Relaxed structures from a DFT study of the reaction C4H12NOSi* + H* → C4H13NOSi at a full inhibitor layer of bis(dimethylamino)dimethylsilane (bound by SiMe2(NMe2)2 + H* → SiC4H12N* + C2H7N; 2.0 per nm²) on β-Si3N4(0001) with 6.0 OH and 6.0 NH per nm²

They can include metastable forms and reference structures, such as a clean host or a free molecule. Learned potentials proposed many of the starting structures, and made any amorphous part.

A slab (C8H56N62O8Si47), relaxed in r2SCAN+rVV10 with the first 60 atoms held:
181
Lattice="13.1581 0 0 -6.5791 11.3953 0 0 0 27.5" pbc="T T F"
H 10.907 0.976 6
H 6.859 1.361 6
H 1.971 1.461 6
H 4.328 4.775 6
H 0.28 5.159 6
H 8.55 5.26 6
H -2.251 8.573 6
H 6.859 8.958 6
H 1.971 9.058 6
H 4.546 1.866 6.36
H -0.657 2.727 6.36
H 9.269 3.005 6.359
H -2.033 5.664 6.36
H 5.922 6.525 6.36
H 2.689 6.803 6.359
H 4.546 9.463 6.36
H -0.657 10.323 6.36
H -3.89 10.602 6.359
N 8.772 0 7.197
Si 10.487 0.212 7.197
Si 7.731 1.379 7.197
Si 1.52 2.207 7.197
N -0.203 2.392 7.197
N 4.609 2.426 7.197
N 8.752 2.779 7.197
N 2.193 3.798 7.197
Si 3.908 4.011 7.197
Si 1.152 5.177 7.197
Si 8.099 6.006 7.197
N -1.97 6.225 7.197
N 6.376 6.191 7.197
N 2.173 6.577 7.197
N -4.386 7.597 7.197
Si -2.672 7.809 7.197
Si 7.731 8.975 7.197
Si 1.52 9.804 7.197
N -0.203 9.989 7.197
N 4.609 10.023 7.197
N -4.406 10.375 7.197
N 4.386 0 8.649
N 10.985 1.02 8.649
N 1.97 1.372 8.649
N 6.783 1.406 8.649
Si 5.059 1.591 8.649
Si -1.152 2.42 8.649
Si 9.251 3.586 8.649
N -2.193 3.799 8.649
N 4.406 4.818 8.649
N 0.203 5.205 8.649
N 8.549 5.171 8.649
Si -1.52 5.389 8.649
Si 5.427 6.218 8.649
Si 2.672 7.384 8.649
N 4.386 7.597 8.649
N -2.173 8.617 8.649
N 1.97 8.969 8.649
N 6.782 9.003 8.649
Si 5.059 9.188 8.649
Si -1.152 10.017 8.649
Si -3.908 11.183 8.649
Si 10.477 0.194 10.047
Si 7.732 1.4 10.101
Si 1.499 2.202 10.113
N -0.227 2.382 10.103
N 4.63 2.42 10.097
N 8.763 2.787 10.095
N 2.186 3.799 10.104
Si 3.899 3.997 10.096
Si 1.152 5.182 10.107
Si 8.083 6.002 10.097
N -1.96 6.212 10.098
N 6.352 6.18 10.105
N 2.173 6.599 10.102
N 8.772 7.589 10.111
Si -2.667 7.793 10.101
Si 7.749 8.981 10.093
Si 1.493 9.795 10.1
N -0.224 9.984 10.105
N 4.615 10.006 10.106
N -4.394 10.383 10.099
N 2.183 11.387 10.139
N 10.933 1.032 11.491
Si 9.277 3.609 11.545
N 8.543 5.17 11.538
N 6.804 8.975 11.541
Si 5.111 9.147 11.544
N 4.383 0 11.647
N 1.998 1.403 11.55
N 6.802 1.436 11.564
Si 5.064 1.583 11.558
Si -1.104 2.409 11.644
N -2.181 3.794 11.637
N 4.37 4.796 11.561
N 0.213 5.224 11.56
Si -1.506 5.383 11.567
Si 5.411 6.177 11.573
Si 2.661 7.394 11.565
N -2.189 8.602 11.554
N 1.97 8.994 11.566
Si -1.183 10.002 11.563
Si -3.93 11.214 11.565
N 4.382 7.589 11.675
Si 10.352 0.096 12.721
N 6.429 6.162 12.932
N -2.009 6.264 12.947
N -0.152 10.029 12.931
N -4.462 10.338 12.929
Si 7.709 1.394 13.036
N -0.249 2.234 13.033
Si 1.396 2.169 13.037
N 4.561 2.429 12.983
N 8.797 2.714 12.951
Si 3.821 3.99 12.999
Si 1.112 5.144 13.043
Si 8.118 6.005 13
N 2.166 6.529 12.972
Si -2.691 7.827 13.022
Si 7.733 8.947 13.02
Si 1.504 9.778 13.042
N 4.584 10.058 12.96
N 2.125 3.768 13.122
N 8.766 7.584 13.144
N 8.772 0.009 13.249
H 3.986 1.783 13.529
H 9.536 2.739 13.648
H 2.953 6.418 13.609
H -2.261 5.641 13.708
H 4.169 9.45 13.665
H 5.974 6.461 13.785
H -0.621 10.358 13.765
H -4.185 10.773 13.802
H 5.929 1.956 14.102
H 1.895 7.987 14.183
O 2.139 1.373 14.303
O 6.736 1.441 14.338
H 8.328 4.247 14.28
O 4.29 4.846 14.313
O 8.593 5.177 14.332
O -2.189 8.666 14.312
O 2.036 8.944 14.339
O 0.253 5.219 14.426
O 6.784 8.942 14.357
H 6.253 9.742 14.434
H -0.264 6.017 14.622
H 2.505 2.016 14.945
Si 4.282 4.549 15.94
H -3.05 6.031 15.87
Si -1.934 8.598 15.932
H 6.5 3.429 15.985
H 0.269 9.77 15.98
H -1.082 10.902 15.989
H 1.438 4.076 16.162
H 6.634 5.168 16.208
N 3.321 3.131 16.321
H -1.683 4.988 16.278
H 2.548 6.278 16.261
N -1.255 7.049 16.336
H -4.331 8.158 16.41
C -0.733 9.942 16.378
C 6.039 4.291 16.474
C -2.18 5.935 16.521
H 4.17 6.944 16.468
H -3.967 9.873 16.494
H 4.955 1.83 16.631
C 3.536 6.079 16.684
C -3.583 8.88 16.747
H 1.385 2.42 16.75
C 1.952 3.355 16.799
H 3.363 1.096 16.852
C 3.95 2.007 17.014
H 0.615 7.723 17.033
H 0.375 5.975 17.089
C -0.116 6.942 17.236
H -0.646 10.047 17.463
H 6.121 4.145 17.554
H -2.546 5.868 17.557
H 1.927 3.707 17.84
H 3.424 6.011 17.768
H -3.512 8.82 17.837
H 4.019 2.165 18.1
H -0.408 7.006 18.296

A slab (C8H56N62O8Si47), relaxed in r2SCAN+rVV10 with the first 60 atoms held:
181
Lattice="13.1581 0 0 -6.5791 11.3953 0 0 0 27.5" pbc="T T F"
H 10.907 0.976 6
H 6.859 1.361 6
H 1.971 1.461 6
H 4.328 4.775 6
H 0.28 5.159 6
H 8.55 5.26 6
H -2.251 8.573 6
H 6.859 8.958 6
H 1.971 9.058 6
H 4.546 1.866 6.36
H -0.657 2.727 6.36
H 9.269 3.005 6.359
H -2.033 5.664 6.36
H 5.922 6.525 6.36
H 2.689 6.803 6.359
H 4.546 9.463 6.36
H -0.657 10.323 6.36
H -3.89 10.602 6.359
N 8.772 0 7.197
Si 10.487 0.212 7.197
Si 7.731 1.379 7.197
Si 1.52 2.207 7.197
N -0.203 2.392 7.197
N 4.609 2.426 7.197
N 8.752 2.779 7.197
N 2.193 3.798 7.197
Si 3.908 4.011 7.197
Si 1.152 5.177 7.197
Si 8.099 6.006 7.197
N -1.97 6.225 7.197
N 6.376 6.191 7.197
N 2.173 6.577 7.197
N -4.386 7.597 7.197
Si -2.672 7.809 7.197
Si 7.731 8.975 7.197
Si 1.52 9.804 7.197
N -0.203 9.989 7.197
N 4.609 10.023 7.197
N -4.406 10.375 7.197
N 4.386 0 8.649
N 10.985 1.02 8.649
N 1.97 1.372 8.649
N 6.783 1.406 8.649
Si 5.059 1.591 8.649
Si -1.152 2.42 8.649
Si 9.251 3.586 8.649
N -2.193 3.799 8.649
N 4.406 4.818 8.649
N 0.203 5.205 8.649
N 8.549 5.171 8.649
Si -1.52 5.389 8.649
Si 5.427 6.218 8.649
Si 2.672 7.384 8.649
N 4.386 7.597 8.649
N -2.173 8.617 8.649
N 1.97 8.969 8.649
N 6.782 9.003 8.649
Si 5.059 9.188 8.649
Si -1.152 10.017 8.649
Si -3.908 11.183 8.649
Si 3.905 3.985 10.05
N 8.772 0.001 10.118
Si 10.49 0.203 10.105
Si 7.737 1.39 10.102
Si 1.506 2.203 10.1
N -0.218 2.388 10.106
N 4.623 2.415 10.103
N 8.771 2.787 10.097
N 2.19 3.798 10.119
Si 1.155 5.192 10.102
Si 8.085 6.001 10.101
N -1.958 6.206 10.103
N 6.353 6.183 10.104
N 2.178 6.593 10.101
N 8.768 7.59 10.111
Si -2.671 7.795 10.1
Si 7.735 8.981 10.097
Si 1.502 9.81 10.095
N -0.223 9.98 10.098
N 4.614 10.008 10.103
N -4.41 10.392 10.1
N 1.996 1.408 11.55
N 6.803 1.414 11.549
N 4.351 4.846 11.502
N 8.519 5.161 11.548
N 1.963 8.987 11.543
N 6.781 8.97 11.536
N 4.383 -0.001 11.632
N 10.987 0.998 11.565
Si 5.083 1.589 11.605
Si -1.148 2.394 11.581
Si 9.249 3.593 11.565
N 0.225 5.215 11.563
Si -1.505 5.383 11.573
Si 5.414 6.217 11.566
Si 2.659 7.415 11.555
N -2.204 8.605 11.55
Si 5.075 9.189 11.568
Si -1.177 9.999 11.561
Si -3.911 11.198 11.564
N -2.183 3.787 11.676
N 4.377 7.6 11.679
Si 3.825 3.801 12.717
N -2.017 6.263 12.943
N -0.157 9.994 12.923
N -4.467 10.325 12.918
Si 10.472 0.234 13.035
Si 7.709 1.347 13.026
Si 1.565 2.184 13.037
N -0.109 2.384 12.95
N 4.6 2.418 13.012
N 8.75 2.722 12.964
Si 1.129 5.176 13.038
Si 8.091 5.986 13.018
N 6.374 6.129 12.98
N 2.164 6.548 12.973
Si -2.715 7.822 13.01
Si 7.715 8.94 13.005
Si 1.522 9.823 13.004
N 4.575 10.05 12.987
N 8.738 7.569 13.133
N 2.216 3.824 13.177
N 2.193 11.392 13.165
H 9.517 2.659 13.628
H 2.929 6.506 13.64
H 4.097 9.423 13.634
H -2.294 5.646 13.7
H 6.032 6.735 13.721
H -0.603 10.382 13.746
H -0.575 2.697 13.792
H -4.172 10.723 13.8
H 5.886 1.834 14.128
H 1.802 8.027 14.186
H 6.029 9.568 14.224
O 10.951 1.129 14.301
O 6.724 1.353 14.324
H 8.381 4.225 14.27
O 8.601 5.169 14.341
O -2.227 8.642 14.317
O 6.752 8.925 14.327
O 2.026 8.966 14.314
O 2.1 1.372 14.354
O 0.234 5.123 14.39
H 3.046 1.563 14.462
H -0.263 5.915 14.685
Si -1.927 8.467 15.92
H 0.099 9.903 15.915
Si 10.879 1.19 15.966
H 8.571 2.141 15.994
H 9.806 3.403 15.996
H -2.818 5.776 16.009
H 0.206 1.123 16.125
H -0.379 2.771 16.07
N -1.076 6.96 16.21
H -1.366 10.841 16.178
H 4.652 9.126 16.301
C 9.549 2.418 16.395
H -1.347 4.886 16.433
H -4.246 7.719 16.382
C -0.866 9.901 16.426
C -0.592 1.779 16.48
H 5.911 10.348 16.524
C -1.901 5.815 16.6
H 0.813 7.797 16.637
H 2.307 9.759 16.638
H -4.058 9.443 16.658
N 3.941 11.079 16.684
H 0.705 6.044 16.839
C -3.57 8.473 16.791
H 8.461 0.051 16.914
C 4.924 10.031 16.863
C 0.169 6.987 16.978
C 2.623 10.68 17.138
H 9.448 2.525 17.478
H -0.671 9.905 17.501
H -0.518 1.851 17.567
H -2.185 5.847 17.662
H -3.466 8.294 17.864
H 5.009 9.743 17.92
H -0.006 7.116 18.057
H 2.617 10.501 18.222
